Relaxed surfaces of Zr5Sc10Ru10GaAg9 (I4)

Miller indices refer to the conventional cell with roughly a = 7.3 Å, c = 22.5 Å. A slab's termination, or an adsorbate's site, needn't be the most stable one. Unless it was free, the lattice is the bulk crystal's, which may come from another functional.

A (001) slab (9 Ag, 1 Ga, 10 Ru, 10 Sc and 5 Zr atoms), relaxed in RPBE with the first 20 atoms held:
35
Lattice="7.4336 0 0 0 7.4336 0 0 0 25.0434" pbc="T T F"
Ag 2.845 1.443 6.135
Ag 5.991 2.845 6.135
Ag 1.443 4.589 6.135
Ag 4.589 5.991 6.135
Ga 0 0 6.259
Sc 5.188 0.749 8.081
Sc 0.749 2.246 8.081
Sc 3.717 3.717 8.085
Sc 6.685 5.188 8.081
Sc 2.246 6.685 8.081
Ru 0 0 9.676
Ru 2.973 1.485 9.684
Ru 5.949 2.973 9.684
Ru 1.485 4.461 9.684
Ru 4.461 5.949 9.684
Zr 5.201 0.743 11.308
Zr 0.743 2.232 11.308
Zr 3.717 3.717 11.298
Zr 6.69 5.201 11.308
Zr 2.232 6.69 11.308
Ru 0 0 12.934
Ru 2.971 1.487 12.941
Ru 5.947 2.971 12.941
Ru 1.487 4.463 12.941
Ru 4.463 5.947 12.941
Sc 5.204 0.744 14.529
Sc 0.744 2.23 14.529
Sc 3.717 3.717 14.531
Sc 6.69 5.204 14.529
Sc 2.23 6.69 14.529
Ag 0 0 16.481
Ag 2.986 1.474 16.483
Ag 5.96 2.986 16.483
Ag 1.474 4.448 16.483
Ag 4.448 5.96 16.483

A (001) slab with H added as an adsorbate (9 Ag, 1 Ga, 1 H, 10 Ru, 10 Sc and 5 Zr atoms), relaxed in RPBE with the first 20 atoms held:
36
Lattice="7.4336 0 0 0 7.4336 0 0 0 25.0434" pbc="T T F"
Ag 0 0 6.062
Ag 2.988 1.472 6.059
Ag 5.962 2.988 6.059
Ag 1.472 4.445 6.059
Ag 4.445 5.962 6.059
Sc 5.203 0.746 8.017
Sc 0.746 2.23 8.017
Sc 3.717 3.717 8.017
Sc 6.688 5.203 8.017
Sc 2.23 6.688 8.017
Ru 0 0 9.613
Ru 2.973 1.485 9.609
Ru 5.949 2.973 9.609
Ru 1.485 4.461 9.609
Ru 4.461 5.949 9.609
Zr 5.201 0.743 11.236
Zr 0.743 2.232 11.236
Zr 3.717 3.717 11.245
Zr 6.69 5.201 11.236
Zr 2.232 6.69 11.236
Ru 1.489 4.457 12.845
Ru 4.465 5.946 12.844
Ru 0.003 0.006 12.898
Ru 2.985 1.485 12.856
Ru 5.944 2.986 12.86
Sc 0.741 2.311 14.432
Sc 3.725 3.674 14.432
Sc 2.269 6.659 14.424
Sc 5.214 0.692 14.51
Sc 6.637 5.245 14.513
H 6.011 6.723 16.046
Ga 0.187 0.113 16.172
Ag 2.904 1.459 16.369
Ag 6.002 2.862 16.385
Ag 1.479 4.627 16.385
Ag 4.239 5.74 16.475

A (001) slab with H added as an adsorbate (9 Ag, 1 Ga, 1 H, 10 Ru, 10 Sc and 5 Zr atoms), relaxed in RPBE with the first 20 atoms held:
36
Lattice="7.4336 0 0 0 7.4336 0 0 0 25.0434" pbc="T T F"
Ag 0 0 6.062
Ag 2.988 1.472 6.059
Ag 5.962 2.988 6.059
Ag 1.472 4.445 6.059
Ag 4.445 5.962 6.059
Sc 5.203 0.746 8.017
Sc 0.746 2.23 8.017
Sc 3.717 3.717 8.017
Sc 6.688 5.203 8.017
Sc 2.23 6.688 8.017
Ru 0 0 9.613
Ru 2.973 1.485 9.609
Ru 5.949 2.973 9.609
Ru 1.485 4.461 9.609
Ru 4.461 5.949 9.609
Zr 5.201 0.743 11.236
Zr 0.743 2.232 11.236
Zr 3.717 3.717 11.245
Zr 6.69 5.201 11.236
Zr 2.232 6.69 11.236
Ru 2.991 1.492 12.843
Ru 1.501 4.452 12.841
Ru 0.006 0.005 12.89
Ru 5.936 2.986 12.853
Ru 4.462 5.947 12.858
Sc 0.735 2.268 14.396
Sc 6.67 5.235 14.448
Sc 2.258 6.619 14.42
Sc 5.159 0.804 14.541
Sc 3.744 3.64 14.524
Ga 0.106 0.071 16.224
H 4.33 2.161 16.153
Ag 2.605 1.315 16.405
Ag 6.194 2.927 16.429
Ag 1.341 4.564 16.392
Ag 4.521 5.911 16.399

A (001) slab with H added as an adsorbate (9 Ag, 1 Ga, 1 H, 10 Ru, 10 Sc and 5 Zr atoms), relaxed in RPBE with the first 20 atoms held:
36
Lattice="7.4336 0 0 0 7.4336 0 0 0 25.0434" pbc="T T F"
Ag 0 0 6.062
Ag 2.988 1.472 6.059
Ag 5.962 2.988 6.059
Ag 1.472 4.445 6.059
Ag 4.445 5.962 6.059
Sc 5.203 0.746 8.017
Sc 0.746 2.23 8.017
Sc 3.717 3.717 8.017
Sc 6.688 5.203 8.017
Sc 2.23 6.688 8.017
Ru 0 0 9.613
Ru 2.973 1.485 9.609
Ru 5.949 2.973 9.609
Ru 1.485 4.461 9.609
Ru 4.461 5.949 9.609
Zr 5.201 0.743 11.236
Zr 0.743 2.232 11.236
Zr 3.717 3.717 11.245
Zr 6.69 5.201 11.236
Zr 2.232 6.69 11.236
Ru 0 0 12.887
Ru 2.979 1.493 12.861
Ru 5.941 2.979 12.861
Ru 1.493 4.455 12.861
Ru 4.455 5.941 12.861
Sc 5.19 0.715 14.444
Sc 0.715 2.244 14.444
Sc 6.718 5.19 14.444
Sc 2.244 6.718 14.444
Sc 3.717 3.717 14.494
Ga 0 0 16.298
Ag 2.868 1.517 16.362
Ag 5.917 2.868 16.362
Ag 1.517 4.566 16.362
Ag 4.566 5.917 16.362
H 3.717 3.717 16.662

A (001) slab (9 Ag, 1 Ga, 10 Ru, 10 Sc and 5 Zr atoms), relaxed in RPBE with the first 20 atoms held:
35
Lattice="7.4336 0 0 0 7.4336 0 0 0 25.0434" pbc="T T F"
Ag 0 0 6.062
Ag 2.988 1.472 6.059
Ag 5.962 2.988 6.059
Ag 1.472 4.445 6.059
Ag 4.445 5.962 6.059
Sc 5.203 0.746 8.017
Sc 0.746 2.23 8.017
Sc 3.717 3.717 8.017
Sc 6.688 5.203 8.017
Sc 2.23 6.688 8.017
Ru 0 0 9.613
Ru 2.973 1.485 9.609
Ru 5.949 2.973 9.609
Ru 1.485 4.461 9.609
Ru 4.461 5.949 9.609
Zr 5.201 0.743 11.236
Zr 0.743 2.232 11.236
Zr 3.717 3.717 11.245
Zr 6.69 5.201 11.236
Zr 2.232 6.69 11.236
Ru 0 0 12.9
Ru 2.984 1.492 12.857
Ru 5.942 2.985 12.856
Ru 1.493 4.449 12.857
Ru 4.448 5.942 12.856
Sc 5.186 0.755 14.46
Sc 0.755 2.246 14.463
Sc 3.717 3.72 14.458
Sc 6.682 5.184 14.459
Sc 2.251 6.68 14.467
Ga 7.428 7.429 16.263
Ag 2.863 1.451 16.407
Ag 5.993 2.847 16.405
Ag 1.418 4.568 16.408
Ag 4.616 6.012 16.413

A (001) slab with CO added as an adsorbate (9 Ag, 1 C, 1 Ga, 1 O, 10 Ru, 10 Sc and 5 Zr atoms), relaxed in RPBE with the first 20 atoms held:
37
Lattice="7.4336 0 0 0 7.4336 0 0 0 25.0434" pbc="T T F"
Ag 0 0 6.062
Ag 2.988 1.472 6.059
Ag 5.962 2.988 6.059
Ag 1.472 4.445 6.059
Ag 4.445 5.962 6.059
Sc 5.203 0.746 8.017
Sc 0.746 2.23 8.017
Sc 3.717 3.717 8.017
Sc 6.688 5.203 8.017
Sc 2.23 6.688 8.017
Ru 0 0 9.613
Ru 2.973 1.485 9.609
Ru 5.949 2.973 9.609
Ru 1.485 4.461 9.609
Ru 4.461 5.949 9.609
Zr 5.201 0.743 11.236
Zr 0.743 2.232 11.236
Zr 3.717 3.717 11.245
Zr 6.69 5.201 11.236
Zr 2.232 6.69 11.236
Ru 0 0 12.882
Ru 2.981 1.498 12.853
Ru 5.935 2.981 12.853
Ru 1.498 4.452 12.853
Ru 4.452 5.935 12.853
Sc 5.186 0.765 14.414
Sc 0.765 2.247 14.415
Sc 6.669 5.186 14.414
Sc 2.247 6.668 14.415
Sc 3.717 3.717 14.699
Ga 7.433 0 16.215
Ag 2.739 1.266 16.378
Ag 6.167 2.735 16.378
Ag 1.265 4.694 16.378
Ag 4.696 6.168 16.377
C 3.718 3.72 17.093
O 3.719 3.721 18.277

A (001) slab with CO added as an adsorbate (9 Ag, 1 C, 1 Ga, 1 O, 10 Ru, 10 Sc and 5 Zr atoms), relaxed in RPBE with the first 20 atoms held:
37
Lattice="7.4336 0 0 0 7.4336 0 0 0 25.0434" pbc="T T F"
Ag 0 0 6.062
Ag 2.988 1.472 6.059
Ag 5.962 2.988 6.059
Ag 1.472 4.445 6.059
Ag 4.445 5.962 6.059
Sc 5.203 0.746 8.017
Sc 0.746 2.23 8.017
Sc 3.717 3.717 8.017
Sc 6.688 5.203 8.017
Sc 2.23 6.688 8.017
Ru 0 0 9.613
Ru 2.973 1.485 9.609
Ru 5.949 2.973 9.609
Ru 1.485 4.461 9.609
Ru 4.461 5.949 9.609
Zr 5.201 0.743 11.236
Zr 0.743 2.232 11.236
Zr 3.717 3.717 11.245
Zr 6.69 5.201 11.236
Zr 2.232 6.69 11.236
Ru 2.978 1.488 12.858
Ru 5.939 2.978 12.852
Ru 1.496 4.451 12.857
Ru 4.442 5.942 12.865
Ru 7.43 7.428 12.899
Sc 6.676 5.193 14.448
Sc 5.191 0.755 14.463
Sc 0.752 2.245 14.459
Sc 3.724 3.727 14.454
Sc 2.255 6.696 14.461
Ga 7.426 7.418 16.243
Ag 2.854 1.541 16.401
Ag 5.998 2.877 16.395
Ag 1.355 4.532 16.382
Ag 4.898 6.062 16.62
C 4.425 5.922 18.82
O 4.745 5.882 19.921
